Relaxed structures: Aea2 Si2CN4(100) on I-42m Cu2CdSiTe4(110)

3 cells of Si2CN4(100) on 2 of Cu2CdSiTe4(110), with [011] along [1-11]; the film is strained by +2.3% and −1.3% in the plane and −0.6% along its normal. The learned potential PET-MAD placed the film on the substrate, for up to three pairs of terminations. DFT then relaxed up to 6 Å on each side of the interface, with the rest of the substrate held and the rest of the film rigid, and the same atoms of each slab alone.

The interface (21 C, 12 Cd, 24 Cu, 84 N, 54 Si and 48 Te atoms), relaxed in r2SCAN+rVV10:
243
Lattice="7.3118 0 0 2.9308 13.9519 0 0 0 60.48" pbc="T T F"
Te 6.522 0.989 7.657
Te 4.332 7.965 7.657
Cu 4.304 0.522 8.472
Cu 2.113 7.498 8.472
Te 5.471 4.468 9.6
Te 3.28 11.444 9.6
Si 7.299 0.007 9.772
Si 5.109 6.983 9.772
Te 2.47 0.711 10.054
Te 7.591 7.687 10.054
Cd 3.101 3.408 10.475
Cd 8.223 10.384 10.475
Te 6.119 0.952 11.857
Cu 6.066 3.551 11.927
Te 3.928 7.928 11.857
Cu 3.876 10.527 11.927
Cu 1.588 6.955 12.139
Cu 6.71 13.931 12.139
Te 1.244 4.426 12.277
Te 6.366 11.402 12.277
Cd 0 0 14.235
Te 2.667 0.945 14.235
Si 2.561 3.488 14.235
Te 5.019 4.148 14.235
Cd 5.121 6.976 14.235
Te 7.789 7.921 14.235
Si 7.682 10.464 14.235
Te 2.829 11.124 14.235
Te 1.278 4.43 16.222
Te 6.399 11.405 16.222
Cu 3.656 0 16.398
Cu 6.216 3.488 16.398
Cu 1.465 6.976 16.398
Cu 4.026 10.464 16.398
Te 6.029 0.942 16.575
Te 3.839 7.918 16.575
Si 0 0 18.562
Te 2.458 0.66 18.562
Cd 2.561 3.488 18.562
Te 5.228 4.433 18.562
Si 5.121 6.976 18.562
Te 7.58 7.636 18.562
Cd 7.682 10.464 18.562
Te 3.037 11.409 18.562
Te 6.029 0.942 20.549
Te 3.839 7.918 20.549
Cu 3.656 0 20.725
Cu 6.216 3.488 20.725
Cu 1.465 6.976 20.725
Cu 4.026 10.464 20.725
Te 1.278 4.429 20.902
Te 6.399 11.405 20.902
Cd 0 0 22.889
Te 2.667 0.945 22.889
Si 2.561 3.488 22.889
Te 5.019 4.148 22.889
Cd 5.121 6.976 22.889
Te 7.789 7.921 22.889
Si 7.682 10.464 22.889
Te 2.829 11.124 22.889
Te 1.278 4.429 24.876
Te 6.399 11.405 24.876
Cu 3.656 0 25.052
Cu 6.216 3.488 25.052
Cu 1.465 6.976 25.052
Cu 4.026 10.464 25.052
Te 6.029 0.942 25.229
Te 3.839 7.918 25.229
Si 0 0 27.216
Te 2.458 0.66 27.216
Cd 2.561 3.488 27.216
Te 5.228 4.433 27.216
Si 5.121 6.976 27.216
Te 7.58 7.636 27.216
Cd 7.682 10.464 27.216
Te 3.037 11.409 27.216
Te 5.981 0.991 29.176
Te 3.817 7.899 29.212
Te 1.22 4.452 29.422
Cu 4.081 10.467 29.414
Cu 3.577 0.026 29.467
Cu 6.096 3.597 29.491
Cu 8.653 7.034 29.497
Te 6.466 11.416 29.516
Cd 5.587 6.661 31.009
Cd 3.303 13.845 31.06
Si 2.533 3.471 31.351
Si 7.75 10.534 31.517
Te 2.807 0.97 31.749
Te 2.982 11.142 31.676
Te 4.987 4.06 31.752
Te 7.921 7.995 31.768
Te 8.19 4.279 33.034
Te 6.971 11.873 33.432
Cu 4.583 11.184 33.802
Cu 0.663 2.047 34.097
N 0.256 0.475 35.109
N 4.382 9.755 35.134
N 6.334 5.181 35.276
N 6.984 8.531 35.282
Si 4.044 13.016 35.465
Si 5.371 8.545 35.61
C 8.029 9.047 35.647
Si 7.193 3.842 35.681
N 3.549 4.88 35.808
N 4.855 0.286 35.952
N 9.064 9.515 36.001
C 6.682 13.789 36.024
C 2.477 4.455 36.143
N 5.578 13.285 36.124
Si 6.409 0.927 36.293
Si 5.071 5.539 36.269
Si 3.278 10.197 36.343
N 6.269 2.623 36.526
N 1.401 3.973 36.462
N 4.769 7.271 36.518
N 3.169 11.909 36.494
N 6.859 0.278 37.852
N 5.343 4.913 37.889
N 3.821 9.541 37.869
Si 5.512 3.198 37.992
Si 4.004 7.816 38.005
Si 9.862 12.524 38.012
N 4.006 2.452 38.221
N 2.525 7.044 38.202
N 8.335 11.835 38.319
C 2.921 2.021 38.523
C 1.423 6.658 38.506
C 7.253 11.336 38.51
N 6.189 10.781 38.685
N 1.856 1.534 38.819
N 7.649 6.232 38.795
Si 7.511 1.291 39.096
Si 6.008 5.923 39.098
Si 4.541 10.565 39.078
N 5.127 7.408 39.247
N 3.676 12.05 39.239
N 6.611 2.754 39.254
N 7.336 0.437 40.599
N 5.876 5.088 40.599
N 4.415 9.738 40.599
Si 6.739 3.597 40.752
Si 5.278 8.248 40.752
Si 3.818 12.899 40.752
N 1.094 3.733 41.104
N 6.945 8.384 41.104
N 5.485 13.035 41.104
C 2.116 4.361 41.268
C 7.968 9.011 41.268
C 6.507 13.662 41.268
N 4.615 0.295 41.424
N 3.154 4.946 41.424
N 9.006 9.596 41.424
Si 6.164 0.884 41.792
Si 4.703 5.534 41.792
Si 3.243 10.185 41.792
N 6.018 2.59 41.958
N 4.557 7.241 41.958
N 3.097 11.891 41.958
N 6.75 0.268 43.295
N 5.289 4.918 43.295
N 3.829 9.569 43.295
Si 5.433 3.21 43.458
Si 3.973 7.861 43.458
Si 9.824 12.511 43.458
N 3.88 2.618 43.814
N 2.42 7.269 43.814
N 8.271 11.919 43.814
C 2.842 2.033 43.983
C 8.693 6.684 43.983
C 7.233 11.334 43.983
N 1.819 1.407 44.145
N 7.67 6.057 44.145
N 6.21 10.708 44.145
Si 7.468 1.273 44.499
Si 6.007 5.924 44.499
Si 4.547 10.574 44.499
N 6.603 2.761 44.652
N 5.143 7.411 44.652
N 3.682 12.062 44.652
N 7.336 0.437 46.014
N 5.876 5.088 46.014
N 4.415 9.738 46.014
Si 6.739 3.597 46.167
Si 5.278 8.248 46.167
Si 3.818 12.899 46.167
N 1.094 3.733 46.519
N 6.945 8.384 46.519
N 5.485 13.035 46.519
C 2.116 4.361 46.682
C 7.968 9.011 46.682
C 6.507 13.662 46.682
N 4.615 0.295 46.838
N 3.154 4.946 46.838
N 9.006 9.596 46.838
Si 6.164 0.884 47.206
Si 4.703 5.534 47.206
Si 3.243 10.185 47.206
N 6.018 2.59 47.372
N 4.557 7.241 47.372
N 3.097 11.891 47.372
N 6.739 0.258 48.71
N 5.278 4.908 48.71
N 3.818 9.559 48.71
Si 5.408 3.194 48.868
Si 3.947 7.845 48.868
Si 9.799 12.495 48.868
N 3.88 2.502 49.203
N 2.42 7.152 49.203
N 8.272 11.803 49.203
C 2.805 2.033 49.471
C 8.656 6.684 49.471
C 7.196 11.335 49.471
N 1.75 1.516 49.754
N 7.602 6.166 49.754
N 6.141 10.817 49.754
Si 7.395 1.266 49.962
Si 5.935 5.916 49.962
Si 4.474 10.567 49.962
N 6.537 2.759 50.095
N 5.076 7.409 50.095
N 3.616 12.06 50.095
N 7.065 0.357 51.428
N 5.605 5.008 51.428
N 4.145 9.658 51.428
Si 6.383 3.479 51.702
Si 4.923 8.13 51.702
Si 3.462 12.78 51.702
Si 5.673 0.932 52.225
N 7.985 3.845 52.218
Si 4.213 5.582 52.225
N 6.524 8.496 52.218
Si 2.752 10.233 52.225
N 5.064 13.147 52.218
C 1.809 4.189 52.256
N 3.003 4.447 52.297
C 7.66 8.84 52.256
N 8.855 9.098 52.297
C 6.2 13.491 52.256
N 7.395 13.748 52.297
N 5.55 2.456 52.718
N 4.09 7.107 52.718
N 2.629 11.758 52.718

The strained slab of Aea2 Si2CN4(100) alone (21 C, 84 N and 42 Si atoms), relaxed in r2SCAN+rVV10:
147
Lattice="7.3118 0 0 2.9308 13.9519 0 0 0 30.72" pbc="T T F"
N 0.356 0.762 6.614
N 6.208 5.413 6.614
N 4.748 10.063 6.614
N 1.357 3.938 7.022
N 7.208 8.588 7.02
N 5.747 13.239 7.021
N 4.895 0.514 7.142
Si 7.019 4.111 7.098
C 2.395 4.587 7.085
N 3.435 5.165 7.142
Si 5.559 8.761 7.097
C 8.246 9.238 7.084
N 9.287 9.815 7.142
Si 4.098 13.412 7.097
C 6.785 13.889 7.084
Si 6.422 1.134 7.651
Si 4.963 5.785 7.65
Si 3.502 10.435 7.65
N 6.219 2.843 7.916
N 4.759 7.494 7.916
N 3.298 12.145 7.916
N 6.715 0.46 9.258
N 5.255 5.111 9.258
N 3.795 9.761 9.257
Si 5.423 3.396 9.38
Si 3.963 8.047 9.38
Si 9.814 12.697 9.38
N 3.919 2.639 9.576
N 2.459 7.289 9.576
N 8.31 11.94 9.576
C 2.826 2.207 9.852
C 8.678 6.857 9.852
C 7.217 11.508 9.852
N 1.75 1.722 10.109
N 7.602 6.373 10.109
N 6.141 11.023 10.109
Si 7.411 1.47 10.469
Si 5.951 6.121 10.469
Si 4.491 10.772 10.469
N 6.535 2.953 10.633
N 5.075 7.603 10.633
N 3.614 12.254 10.633
N 7.285 0.637 11.981
N 5.824 5.287 11.981
N 4.364 9.938 11.981
Si 6.687 3.797 12.135
Si 5.227 8.447 12.135
Si 3.767 13.098 12.135
N 1.042 3.933 12.486
N 6.894 8.583 12.486
N 5.434 13.234 12.486
C 2.065 4.56 12.65
C 7.916 9.211 12.65
C 6.456 13.861 12.65
N 4.563 0.494 12.806
N 3.103 5.145 12.806
N 8.954 9.796 12.806
Si 6.112 1.083 13.174
Si 4.652 5.734 13.174
Si 3.191 10.384 13.174
N 5.966 2.789 13.34
N 4.506 7.44 13.34
N 3.045 12.091 13.34
N 6.698 0.467 14.677
N 5.238 5.118 14.677
N 3.777 9.768 14.677
Si 5.382 3.41 14.84
Si 3.921 8.06 14.84
Si 9.773 12.711 14.84
N 3.829 2.818 15.196
N 2.368 7.468 15.196
N 8.22 12.119 15.196
C 2.79 2.233 15.365
C 8.642 6.883 15.365
C 7.181 11.534 15.365
N 1.767 1.606 15.528
N 7.619 6.257 15.528
N 6.158 10.908 15.528
Si 7.416 1.472 15.881
Si 5.956 6.123 15.881
Si 4.495 10.774 15.881
N 6.552 2.96 16.034
N 5.091 7.611 16.034
N 3.631 12.261 16.034
N 7.285 0.637 17.396
N 5.824 5.287 17.396
N 4.364 9.938 17.396
Si 6.687 3.797 17.549
Si 5.227 8.447 17.549
Si 3.767 13.098 17.549
N 1.042 3.933 17.901
N 6.894 8.583 17.901
N 5.434 13.234 17.901
C 2.065 4.56 18.064
C 7.916 9.211 18.064
C 6.456 13.861 18.064
N 4.563 0.494 18.22
N 3.103 5.145 18.22
N 8.954 9.796 18.22
Si 6.112 1.083 18.588
Si 4.652 5.734 18.588
Si 3.191 10.384 18.588
N 5.966 2.789 18.754
N 4.506 7.44 18.754
N 3.045 12.091 18.754
N 6.687 0.457 20.092
N 5.227 5.108 20.092
N 3.766 9.759 20.092
Si 5.356 3.394 20.25
Si 3.896 8.044 20.25
Si 9.747 12.695 20.25
N 3.829 2.701 20.585
N 2.369 7.352 20.585
N 8.22 12.003 20.585
C 2.753 2.233 20.853
C 8.605 6.884 20.853
C 7.144 11.534 20.853
N 1.699 1.715 21.136
N 7.55 6.366 21.136
N 6.09 11.016 21.136
Si 7.344 1.465 21.345
Si 5.883 6.116 21.345
Si 4.423 10.766 21.345
N 6.485 2.958 21.477
N 5.025 7.609 21.477
N 3.565 12.259 21.477
N 7.014 0.556 22.81
N 5.554 5.207 22.81
N 4.093 9.858 22.81
Si 6.331 3.678 23.084
Si 4.871 8.329 23.084
Si 3.411 12.98 23.084
Si 5.621 1.131 23.607
N 7.933 4.045 23.6
C 1.758 4.389 23.638
Si 4.161 5.782 23.607
N 6.473 8.695 23.6
C 7.609 9.039 23.638
Si 2.701 10.432 23.607
N 5.012 13.346 23.6
C 6.149 13.69 23.638
N 2.952 4.647 23.679
N 8.803 9.297 23.679
N 7.343 13.948 23.679
N 5.499 2.656 24.101
N 4.038 7.307 24.101
N 2.578 11.957 24.101
